Relaxed surfaces of AmTe (Fm-3m)

Miller indices refer to the conventional cell with roughly a = 6.5 Å. A slab's termination, or an adsorbate's site, needn't be the most stable one. Unless it was free, the lattice is the bulk crystal's, which may come from another functional.

A (100) slab (5 Am and 5 Te atoms, net moment 35 μB), relaxed in r2SCAN:
10
Lattice="4.5796 0 0 0 4.5796 0 0 0 28.1931" pbc="T T F"
Te 0 0 7.547
Am 2.29 2.29 7.74
Am 0 0 10.84
Te 2.29 2.29 10.885
Te 0 0 14.097
Am 2.29 2.29 14.097
Te 2.29 2.29 17.308
Am 0 0 17.353
Am 2.29 2.29 20.453
Te 0 0 20.646

A (110) slab (14 Am and 14 Te atoms, net moment 98 μB), relaxed in r2SCAN:
28
Lattice="0 6.4765 0 -9.1592 0 0 0 0 31.2686" pbc="T T F"
Te -6.874 0 7.576
Am -6.876 3.238 7.855
Te -4.535 3.238 9.884
Te -0.044 3.238 9.898
Am -9.01 0 9.978
Am -4.73 0 9.971
Te -2.293 0 12.136
Am -6.859 3.238 12.202
Am -2.299 3.238 12.165
Te -6.866 0 12.284
Am -4.544 0 14.515
Am -0.036 0 14.506
Te -4.571 3.238 14.498
Te -0.008 3.238 14.468
Te -6.878 0 16.771
Te -2.282 0 16.801
Am -6.905 3.238 16.753
Am -2.253 3.238 16.762
Te -4.583 3.238 18.985
Am -9.15 0 19.103
Am -4.59 0 19.066
Te -9.156 3.238 19.132
Am -6.719 3.238 21.297
Am -2.439 3.238 21.291
Te -6.914 0 21.385
Te -2.246 0 21.371
Am -4.573 0 23.413
Te -4.575 3.238 23.693
